Relaxed structures from a DFT study of Ge on Si's site at the 30° Shockley partial in Si (Fd-3m)

They can include metastable forms and reference structures, such as a clean host or a free molecule. Learned potentials proposed many of the starting structures, and made any amorphous part.

The defect in the dipole's cell (GeSi575, charge +2), relaxed in r2SCAN:
576
Lattice="20.5541 -18.8822 0.9265 19.5229 18.8822 -0.7957 0 0 15.3992" pbc="T T T"
Si 11.991 9.027 -0.318
Si 27.567 9.824 -0.265
Si 16.496 5.888 -0.152
Si 25.382 6.669 -0.176
Si 25.361 9.02 -0.186
Si 14.23 9.807 -0.202
Si 14.257 12.175 -0.18
Si 16.548 3.53 -0.085
Si 23.227 3.528 -0.072
Si 23.171 5.883 -0.127
Si 18.723 6.665 -0.125
Si 18.704 9.024 -0.14
Si 20.928 9.804 -0.138
Si 20.938 12.163 -0.108
Si 16.498 12.95 -0.118
Si 23.157 12.948 -0.136
Si 23.195 15.306 -0.066
Si 21.017 2.741 -0.047
Si 16.561 15.31 -0.039
Si 18.801 16.104 -0.019
Si 12.376 -0.41 0.141
Si 18.913 -0.398 0.083
Si 14.549 0.389 0.069
Si 21.119 0.385 0.062
Si 12.421 -2.778 0.267
Si 25.76 -2.747 0.254
Si 28.084 -6.668 0.404
Si 10.288 -6.035 0.436
Si 10.282 -3.726 0.436
Ge 30.33 -3.444 0.437
Si 30.323 -5.873 0.505
Si 8.047 -6.726 0.553
Si 5.877 -2.771 0.667
Si 32.635 -2.709 0.837
Si 5.954 -0.391 0.845
Si 3.788 0.411 0.941
Si 39.553 -0.41 1.07
Si 37.36 0.395 1.126
Si 4.066 2.765 1.167
Si 6.332 3.531 1.243
Si 32.829 -0.373 1.291
Si 6.378 5.896 1.322
Si 33.117 3.605 1.44
Si 33.135 5.944 1.487
Si 8.626 6.648 1.521
Si 28.702 6.716 1.611
Si 28.688 9.054 1.632
Si 10.876 9.834 1.583
Si 9.184 -0.623 1.714
Si 10.948 2.695 1.681
Si 30.908 2.869 1.657
Si 13.134 5.879 1.681
Si 26.505 5.895 1.737
Si 15.354 9.029 1.736
Si 24.252 9.798 1.747
Si 13.172 3.516 1.763
Si 26.55 3.542 1.788
Si 19.84 5.881 1.809
Si 15.364 6.666 1.758
Si 22.058 6.662 1.799
Si 22.036 9.017 1.785
Si 17.586 9.807 1.781
Si 24.253 12.149 1.772
Si 17.605 12.168 1.811
Si 19.834 12.951 1.825
Si 28.828 -0.375 1.948
Si 24.48 0.389 1.939
Si 17.677 2.744 1.863
Si 24.35 2.744 1.852
Si 19.896 3.524 1.868
Si 19.889 15.31 1.902
Si 22.112 16.107 1.88
Si 15.594 -0.4 2.043
Si 22.273 -0.401 1.977
Si 11.244 0.37 2.039
Si 17.8 0.39 2.005
Si 17.966 -16.118 2.105
Si 20.19 -15.322 2.083
Si 20.178 -3.535 2.114
Si 15.724 -2.755 2.13
Si 22.396 -2.755 2.119
Si 20.243 -12.963 2.16
Si 15.824 -12.16 2.212
Si 22.471 -12.18 2.173
Si 15.824 -9.81 2.236
Si 22.489 -9.818 2.203
Si 18.04 -9.028 2.199
Si 24.721 -9.041 2.248
Si 18.017 -6.673 2.184
Si 24.71 -6.677 2.225
Si 13.57 -5.906 2.246
Si 20.235 -5.892 2.174
Si 13.525 -3.552 2.194
Si 26.897 -3.527 2.224
Si 26.942 -5.891 2.303
Si 9.169 -2.882 2.327
Si 29.111 -2.694 2.327
Si 30.893 0.61 2.269
Si 29.2 -9.853 2.404
Si 11.388 -9.066 2.352
Si 11.374 -6.728 2.373
Si 31.451 -6.668 2.467
Si 6.941 -5.956 2.497
Si 6.96 -3.617 2.544
Si 33.699 -5.91 2.662
Si 33.753 -3.545 2.748
Si 7.256 0.369 2.695
Si 36.017 -2.777 2.821
Si 2.718 -0.406 2.858
Si 0.525 0.398 2.915
Si 36.292 -0.423 3.045
Si 34.127 0.384 3.142
Si 7.477 2.708 3.152
Si 34.202 2.763 3.318
Si 32.029 6.714 3.43
Si 9.747 3.434 3.538
Si 29.794 3.714 3.547
Si 9.752 5.825 3.479
Si 29.789 6.023 3.547
Si 11.992 9.026 3.535
Si 11.987 6.646 3.58
Si 27.582 9.809 3.584
Si 14.315 2.736 3.729
Si 27.653 2.771 3.717
Si 16.491 5.884 3.699
Si 23.181 5.882 3.721
Si 18.718 6.663 3.726
Si 25.393 6.673 3.67
Si 18.703 9.023 3.709
Si 25.367 9.024 3.662
Si 14.229 9.811 3.65
Si 20.927 9.805 3.712
Si 14.251 12.18 3.676
Si 20.944 12.165 3.74
Si 16.493 12.951 3.739
Si 23.166 12.95 3.711
Si 27.697 0.405 3.844
Si 21.025 2.742 3.801
Si 16.541 3.525 3.767
Si 23.235 3.526 3.775
Si 16.552 15.312 3.824
Si 23.217 15.31 3.779
Si 18.789 16.104 3.839
Si 18.954 -0.396 3.92
Si 25.525 -0.4 3.913
Si 21.161 0.387 3.899
Si 21.278 -16.116 4.004
Si 23.518 -15.322 4.024
Si 19.057 -2.751 4.029
Si 12.224 -0.428 4.048
Si 14.437 0.386 3.95
Si 16.884 -15.317 4.051
Si 16.92 -12.959 4.121
Si 23.578 -12.961 4.102
Si 19.139 -12.174 4.092
Si 19.148 -9.815 4.121
Si 21.371 -9.035 4.124
Si 21.352 -6.676 4.108
Si 16.904 -5.894 4.11
Si 23.578 -5.899 4.135
Si 16.847 -3.54 4.055
Si 23.522 -3.541 4.069
Si 12.414 -2.774 4.124
Si 25.741 -2.748 4.11
Si 25.819 -12.187 4.164
Si 12.509 -9.836 4.249
Si 25.845 -9.819 4.186
Si 14.715 -9.031 4.17
Si 14.693 -6.681 4.159
Si 28.085 -9.04 4.302
Si 28.093 -6.661 4.253
Si 10.244 -5.915 4.293
Si 30.33 -5.842 4.35
Si 10.223 -3.554 4.299
Si 30.343 -3.453 4.293
Si 8.045 -6.726 4.405
Si 5.919 -2.79 4.509
Si 6.134 -0.428 4.633
Si 32.629 -2.736 4.662
Si 3.925 0.393 4.744
Si 30.936 0.608 4.725
Si 32.987 -0.408 5.036
Si 39.494 -0.41 4.96
Si 37.299 0.394 5.03
Si 4.085 2.756 5.007
Si 6.347 3.522 5.077
Si 6.386 5.89 5.163
Si 33.134 3.61 5.261
Si 33.141 5.947 5.333
Si 30.933 2.86 5.379
Si 8.631 6.647 5.366
Si 10.874 9.842 5.431
Si 10.92 2.682 5.546
Si 13.124 5.868 5.534
Si 28.698 6.72 5.509
Si 28.687 9.057 5.506
Si 13.156 3.501 5.617
Si 26.542 3.547 5.641
Si 26.499 5.9 5.595
Si 15.358 6.659 5.609
Si 22.06 6.662 5.644
Si 15.353 9.023 5.584
Si 22.035 9.016 5.633
Si 17.586 9.802 5.63
Si 24.251 9.796 5.596
Si 24.249 12.146 5.626
Si 28.987 -0.361 5.694
Si 17.682 2.745 5.709
Si 24.344 2.745 5.711
Si 19.899 3.526 5.714
Si 19.842 5.882 5.656
Si 17.609 12.163 5.658
Si 19.838 12.949 5.672
Si 19.898 15.309 5.746
Si 22.123 16.107 5.72
Si 15.629 -0.4 5.848
Si 17.827 0.391 5.825
Si 24.444 0.389 5.834
Si 20.182 -15.32 5.94
Si 22.246 -0.402 5.856
Si 17.956 -16.119 5.965
Si 20.239 -12.961 6.013
Si 22.468 -12.175 6.026
Si 18.015 -6.673 6.038
Si 20.232 -5.893 6.026
Si 13.531 -3.556 6.042
Si 20.173 -3.537 5.968
Si 15.73 -2.755 5.971
Si 22.39 -2.756 5.974
Si 11.089 0.35 5.987
Si 15.828 -12.157 6.057
Si 15.824 -9.807 6.087
Si 22.49 -9.813 6.053
Si 18.04 -9.028 6.05
Si 24.723 -9.034 6.099
Si 24.716 -6.67 6.074
Si 13.576 -5.91 6.088
Si 26.951 -5.88 6.149
Si 26.918 -3.512 6.065
Si 29.154 -2.692 6.139
Si 11.389 -9.069 6.177
Si 11.378 -6.731 6.173
Si 29.201 -9.853 6.252
Si 31.444 -6.658 6.317
Si 9.143 -2.872 6.304
Si 6.935 -5.958 6.351
Si 6.943 -3.621 6.423
Si 33.689 -5.901 6.52
Si 33.73 -3.532 6.608
Si 7.091 0.398 6.647
Si 35.992 -2.768 6.678
Si 2.781 -0.406 6.656
Si 0.586 0.398 6.726
Si 36.153 -0.404 6.94
Si 9.141 -0.62 6.958
Si 7.448 2.726 7.022
Si 33.944 0.417 7.051
Si 34.159 2.779 7.175
Si 9.744 5.831 7.332
Si 32.032 6.714 7.278
Si 9.732 3.444 7.394
Si 29.853 3.543 7.383
Si 29.832 5.903 7.39
Si 11.982 6.649 7.43
Si 11.991 9.029 7.381
Si 27.567 9.824 7.434
Si 16.497 5.888 7.548
Si 25.382 6.671 7.523
Si 25.361 9.021 7.513
Si 14.23 9.808 7.497
Si 14.256 12.176 7.519
Si 27.851 0.418 7.633
Si 14.328 2.736 7.575
Si 27.661 2.764 7.558
Si 16.549 3.53 7.615
Si 23.226 3.529 7.627
Si 23.171 5.883 7.573
Si 18.723 6.665 7.575
Si 18.704 9.024 7.559
Si 20.928 9.804 7.562
Si 20.938 12.163 7.592
Si 23.157 12.948 7.563
Si 16.498 12.95 7.582
Si 23.196 15.306 7.634
Si 25.637 -0.397 7.731
Si 21.016 2.741 7.653
Si 16.559 15.31 7.661
Si 18.8 16.104 7.681
Si 21.292 -16.116 7.847
Si 12.376 -0.411 7.841
Si 18.912 -0.398 7.782
Si 14.549 0.389 7.769
Si 21.118 0.385 7.761
Si 16.861 -15.321 7.905
Si 23.53 -15.324 7.863
Si 23.584 -12.963 7.946
Si 19.133 -12.177 7.944
Si 16.838 -3.537 7.907
Si 23.532 -3.535 7.914
Si 19.047 -2.752 7.881
Si 16.911 -12.962 7.972
Si 25.826 -12.192 8.009
Si 19.148 -9.817 7.972
Si 25.847 -9.823 8.033
Si 14.708 -9.035 8.021
Si 21.372 -9.034 7.975
Si 14.682 -6.684 8.013
Si 21.357 -6.674 7.957
Si 16.894 -5.893 7.961
Si 23.583 -5.895 7.983
Si 12.421 -2.778 7.966
Si 25.759 -2.747 7.953
Si 12.494 -9.821 8.099
Si 28.089 -6.66 8.103
Si 10.288 -6.035 8.136
Si 10.282 -3.726 8.135
Si 30.328 -3.446 8.144
Si 28.085 -9.041 8.15
Si 30.324 -5.837 8.204
Si 8.047 -6.726 8.253
Si 5.878 -2.771 8.367
Si 32.598 -2.719 8.532
Si 5.955 -0.391 8.544
Si 3.788 0.412 8.641
Si 39.553 -0.41 8.769
Si 37.36 0.394 8.826
Si 4.066 2.765 8.867
Si 6.333 3.532 8.943
Si 32.821 -0.38 8.988
Si 6.378 5.897 9.022
Si 33.116 3.605 9.139
Si 33.135 5.944 9.187
Si 8.626 6.649 9.22
Si 28.701 6.717 9.31
Si 28.688 9.055 9.332
Si 10.875 9.84 9.279
Si 9.185 -0.623 9.414
Si 10.948 2.695 9.38
Si 30.907 2.871 9.355
Si 13.134 5.879 9.379
Si 26.504 5.897 9.436
Si 15.354 9.03 9.435
Si 24.252 9.799 9.447
Si 13.172 3.516 9.462
Si 26.549 3.544 9.486
Si 19.84 5.881 9.509
Si 15.364 6.667 9.458
Si 22.058 6.662 9.499
Si 22.036 9.017 9.485
Si 17.586 9.807 9.481
Si 24.253 12.149 9.472
Si 17.605 12.168 9.511
Si 19.834 12.951 9.524
Si 28.831 -0.38 9.642
Si 24.479 0.389 9.638
Si 17.677 2.744 9.563
Si 24.349 2.744 9.551
Si 19.895 3.524 9.568
Si 19.89 15.31 9.601
Si 22.113 16.107 9.579
Si 15.594 -0.4 9.743
Si 22.272 -0.4 9.676
Si 11.244 0.37 9.738
Si 17.8 0.39 9.704
Si 17.966 -16.118 9.804
Si 20.19 -15.322 9.782
Si 20.176 -3.535 9.813
Si 15.724 -2.755 9.83
Si 22.394 -2.755 9.817
Si 20.243 -12.963 9.859
Si 15.823 -12.16 9.911
Si 22.471 -12.18 9.873
Si 15.823 -9.81 9.936
Si 22.489 -9.818 9.902
Si 18.04 -9.029 9.898
Si 24.721 -9.04 9.947
Si 18.017 -6.673 9.884
Si 24.71 -6.677 9.924
Si 13.57 -5.906 9.945
Si 20.234 -5.892 9.873
Si 13.525 -3.552 9.894
Si 26.902 -3.528 9.918
Si 26.941 -5.891 10.002
Si 9.169 -2.882 10.026
Si 29.126 -2.706 9.997
Si 30.891 0.612 9.967
Si 29.201 -9.851 10.103
Si 11.388 -9.066 10.051
Si 11.374 -6.728 10.072
Si 31.449 -6.66 10.163
Si 6.941 -5.956 10.196
Si 6.961 -3.617 10.244
Si 33.698 -5.907 10.362
Si 33.744 -3.543 10.442
Si 7.256 0.369 10.395
Si 36.011 -2.777 10.517
Si 2.718 -0.406 10.558
Si 0.526 0.398 10.614
Si 36.289 -0.423 10.743
Si 34.123 0.379 10.839
Si 7.478 2.708 10.852
Si 34.2 2.76 11.016
Si 32.029 6.715 11.13
Si 9.747 3.435 11.237
Si 29.794 3.715 11.246
Si 9.752 5.825 11.178
Si 29.788 6.024 11.247
Si 11.992 9.026 11.23
Si 11.987 6.646 11.277
Si 14.229 9.812 11.349
Si 27.582 9.809 11.284
Si 14.315 2.736 11.428
Si 27.652 2.771 11.413
Si 16.491 5.884 11.399
Si 23.181 5.882 11.421
Si 18.718 6.663 11.426
Si 25.393 6.672 11.37
Si 18.703 9.023 11.408
Si 25.367 9.024 11.362
Si 20.927 9.805 11.411
Si 14.25 12.182 11.375
Si 20.944 12.165 11.439
Si 16.493 12.951 11.437
Si 23.165 12.95 11.411
Si 27.694 0.405 11.535
Si 21.025 2.742 11.501
Si 16.541 3.525 11.467
Si 23.235 3.526 11.475
Si 16.552 15.312 11.518
Si 23.217 15.31 11.478
Si 18.789 16.104 11.536
Si 18.954 -0.396 11.62
Si 25.523 -0.399 11.611
Si 21.16 0.387 11.599
Si 21.278 -16.116 11.703
Si 16.883 -15.318 11.75
Si 23.518 -15.322 11.723
Si 19.057 -2.751 11.729
Si 12.224 -0.428 11.748
Si 14.437 0.386 11.65
Si 16.92 -12.96 11.82
Si 23.578 -12.961 11.801
Si 19.138 -12.175 11.791
Si 19.148 -9.816 11.821
Si 21.371 -9.035 11.823
Si 21.352 -6.677 11.807
Si 16.904 -5.894 11.809
Si 23.577 -5.899 11.834
Si 16.847 -3.54 11.755
Si 23.521 -3.542 11.764
Si 12.414 -2.774 11.824
Si 25.74 -2.748 11.803
Si 25.819 -12.187 11.864
Si 12.509 -9.836 11.948
Si 25.845 -9.819 11.885
Si 14.714 -9.031 11.87
Si 14.693 -6.681 11.859
Si 28.085 -9.04 12.001
Si 28.092 -6.661 11.952
Si 10.244 -5.915 11.993
Si 30.33 -5.843 12.05
Si 10.223 -3.554 11.999
Si 30.344 -3.455 11.979
Si 8.045 -6.726 12.105
Si 5.919 -2.79 12.209
Si 6.133 -0.428 12.332
Si 32.627 -2.736 12.363
Si 3.925 0.393 12.444
Si 30.935 0.61 12.423
Si 32.985 -0.408 12.736
Si 39.493 -0.41 12.658
Si 37.298 0.394 12.728
Si 4.085 2.756 12.706
Si 6.346 3.521 12.776
Si 6.386 5.889 12.863
Si 33.134 3.61 12.959
Si 33.141 5.948 13.032
Si 30.933 2.861 13.078
Si 8.631 6.646 13.065
Si 10.876 9.836 13.128
Si 10.92 2.682 13.245
Si 13.124 5.869 13.233
Si 28.698 6.72 13.209
Si 28.687 9.057 13.206
Si 13.156 3.501 13.317
Si 26.543 3.545 13.34
Si 26.5 5.898 13.294
Si 15.358 6.659 13.308
Si 22.06 6.662 13.344
Si 15.353 9.023 13.283
Si 22.035 9.016 13.333
Si 17.586 9.802 13.33
Si 24.251 9.796 13.296
Si 24.249 12.146 13.326
Si 28.98 -0.352 13.387
Si 17.682 2.745 13.408
Si 24.345 2.744 13.41
Si 19.899 3.526 13.414
Si 19.842 5.882 13.356
Si 17.609 12.164 13.357
Si 19.838 12.949 13.371
Si 19.896 15.309 13.444
Si 22.122 16.107 13.419
Si 15.629 -0.4 13.548
Si 17.827 0.391 13.525
Si 24.444 0.389 13.533
Si 20.182 -15.321 13.639
Si 22.246 -0.402 13.556
Si 17.956 -16.119 13.664
Si 20.239 -12.961 13.712
Si 22.467 -12.175 13.725
Si 18.04 -9.028 13.75
Si 18.015 -6.673 13.738
Si 20.232 -5.893 13.726
Si 13.531 -3.556 13.742
Si 20.175 -3.537 13.667
Si 15.73 -2.755 13.671
Si 22.392 -2.756 13.673
Si 11.088 0.351 13.687
Si 15.828 -12.157 13.757
Si 15.824 -9.807 13.786
Si 22.489 -9.814 13.752
Si 24.722 -9.035 13.798
Si 24.716 -6.671 13.773
Si 13.576 -5.91 13.788
Si 26.951 -5.882 13.848
Si 26.908 -3.513 13.759
Si 29.134 -2.682 13.802
Si 11.389 -9.069 13.877
Si 11.378 -6.731 13.873
Si 29.201 -9.854 13.951
Si 31.447 -6.666 14.013
Si 9.143 -2.872 14.004
Si 6.935 -5.959 14.051
Si 6.942 -3.621 14.123
Si 33.69 -5.901 14.221
Si 33.739 -3.532 14.304
Si 7.09 0.398 14.347
Si 35.998 -2.768 14.374
Si 2.781 -0.406 14.355
Si 0.585 0.398 14.425
Si 36.154 -0.404 14.639
Si 9.141 -0.62 14.658
Si 33.945 0.42 14.749
Si 7.448 2.726 14.722
Si 34.16 2.781 14.873
Si 9.744 5.831 15.032
Si 32.032 6.714 14.978
Si 9.731 3.443 15.094
Si 29.854 3.542 15.084
Si 29.832 5.903 15.09
Si 11.983 6.648 15.129
Si 27.85 0.416 15.334
Si 14.328 2.737 15.274
Si 27.662 2.763 15.258
Si 25.636 -0.397 15.431
Si 21.291 -16.117 15.546
Si 16.862 -15.32 15.605
Si 23.529 -15.325 15.563
Si 23.583 -12.965 15.645
Si 19.133 -12.176 15.644
Si 16.839 -3.537 15.606
Si 23.533 -3.535 15.614
Si 19.048 -2.753 15.58
Si 16.911 -12.961 15.672
Si 25.824 -12.195 15.708
Si 19.148 -9.817 15.671
Si 25.844 -9.827 15.733
Si 14.708 -9.035 15.721
Si 21.372 -9.034 15.674
Si 14.682 -6.684 15.712
Si 21.357 -6.674 15.656
Si 16.894 -5.893 15.661
Si 23.584 -5.895 15.683
Si 12.494 -9.821 15.799
Si 28.081 -9.047 15.85
